Relaxed surfaces of BeSi2Co2Fe (Cmmm)

Miller indices refer to the conventional cell with roughly a = 3.8 Å, b = 11.4 Å, c = 2.7 Å. A slab's termination, or an adsorbate's site, needn't be the most stable one. Unless it was free, the lattice is the bulk crystal's, which may come from another functional.

A (010) slab (2 Be, 4 Co, 2 Fe and 4 Si atoms, net moment 1.4 μB), relaxed in r2SCAN:
12
Lattice="2.7424 0 0 0 3.7679 0 0 0 23.6565" pbc="T T F"
Co 1.371 0 7.118
Si 0 1.884 7.14
Be 0 0 8.957
Fe 1.371 1.884 9.029
Si 0 1.884 10.817
Co 1.371 0 10.926
Co 1.371 1.884 12.731
Si 0 0 12.84
Fe 1.371 0 14.628
Be 0 1.884 14.7
Si 0 0 16.517
Co 1.371 1.884 16.539

A (131) slab (6 Be, 12 Co, 6 Fe and 12 Si atoms, net moment 3.7 μB), relaxed in r2SCAN:
36
Lattice="4.6603 0 0 0.0906 6.5654 0 0 0 23.7715" pbc="T T F"
Si 4.555 6.462 6.933
Si 2.927 2.077 7.004
Fe 3.759 4.257 7.035
Co 0.599 2.069 7.154
Co 2.205 6.479 7.2
Be 1.417 4.238 7.257
Co 3.709 0.957 9.037
Si 1.378 1.052 9.03
Fe 2.242 3.175 9.044
Si 2.995 5.321 8.955
Be 4.572 3.137 9.053
Co 0.645 5.387 9.075
Fe 0.622 2.059 10.939
Be 2.948 2.059 10.932
Si 1.42 4.189 10.887
Co 2.22 6.408 10.926
Co 3.75 4.285 10.953
Si 4.549 6.509 10.967
Be 1.35 0.962 12.84
Fe 3.676 0.963 12.833
Si 4.5 3.078 12.804
Co 2.169 3.178 12.846
Co 0.638 5.302 12.819
Si 2.969 5.398 12.885
Si 2.919 1.969 14.741
Co 0.588 2.064 14.735
Co 3.744 4.2 14.697
Fe 2.147 6.411 14.728
Be 4.476 6.45 14.718
Si 1.393 4.266 14.816
Be 2.971 5.349 16.514
Co 3.698 0.953 16.618
Co 2.184 3.108 16.571
Fe 0.63 5.33 16.737
Si 1.37 0.944 16.768
Si 4.494 3.125 16.839

A (100) slab (6 Be, 12 Co, 6 Fe and 12 Si atoms, net moment 0.1 μB), relaxed in r2SCAN:
36
Lattice="2.7424 0 0 0 11.3212 0 0 0 23.5597" pbc="T T F"
Si 0 1.992 6.901
Si 0 9.329 6.901
Fe 1.371 0 7.127
Co 1.371 3.814 7.074
Co 1.371 7.507 7.074
Be 0 5.661 7.274
Co 1.371 1.883 8.938
Si 0 3.829 8.899
Si 0 7.493 8.899
Co 1.371 9.438 8.938
Be 0 0 9.091
Fe 1.371 5.661 9.056
Si 0 1.827 10.823
Co 1.371 3.725 10.833
Co 1.371 7.596 10.833
Si 0 9.495 10.823
Fe 1.371 0 10.883
Be 0 5.661 10.853
Be 0 0 12.707
Co 1.371 1.935 12.726
Si 0 3.834 12.737
Fe 1.371 5.661 12.676
Si 0 7.487 12.737
Co 1.371 9.386 12.726
Fe 1.371 0 14.503
Be 0 5.661 14.468
Co 1.371 3.777 14.621
Co 1.371 7.544 14.621
Si 0 1.832 14.661
Si 0 9.489 14.661
Be 0 0 16.286
Fe 1.371 5.661 16.433
Co 1.371 1.846 16.486
Co 1.371 9.475 16.486
Si 0 3.668 16.659
Si 0 7.653 16.659

A (151) slab (7 Be, 14 Co, 7 Fe and 14 Si atoms, net moment 3 μB), relaxed in r2SCAN:
42
Lattice="4.6603 0 0 1.7045 7.9228 0 0 0 24.7589" pbc="T T F"
Si 1.348 5.945 7.091
Co 3.668 5.982 7.192
Fe 0.508 0.159 7.547
Be 2.832 0.08 7.776
Si 1.364 2.292 7.976
Co 3.668 2.231 8.245
Si 4.497 4.387 8.621
Co 2.163 4.363 8.659
Fe 5.347 6.503 9.243
Be 3.005 6.482 9.282
Si 4.426 0.676 9.678
Co 2.078 0.733 9.807
Co 5.256 2.82 10.253
Si 2.914 2.905 10.296
Be 1.436 4.946 10.768
Fe 3.768 4.961 10.799
Si 4.546 7.043 11.274
Co 2.217 7.125 11.362
Co 3.654 1.281 11.832
Si 1.321 1.375 11.912
Fe 2.149 3.435 12.379
Be 4.479 3.435 12.379
Si 2.976 5.494 12.847
Co 5.304 5.588 12.927
Co 3.785 7.667 13.397
Si 6.116 7.749 13.485
Fe 0.53 1.908 13.96
Be 2.861 1.923 13.99
Si 1.384 3.964 14.463
Co 3.702 4.049 14.506
Co 2.22 6.136 14.952
Si 4.532 6.193 15.081
Be 1.292 0.387 15.477
Fe 3.611 0.367 15.516
Co 2.134 2.506 16.099
Si 4.461 2.483 16.138
Co 5.29 4.639 16.514
Si 2.934 4.577 16.782
Be 1.466 6.79 16.983
Fe 3.79 6.71 17.211
Co 0.63 0.887 17.566
Si 2.95 0.924 17.668
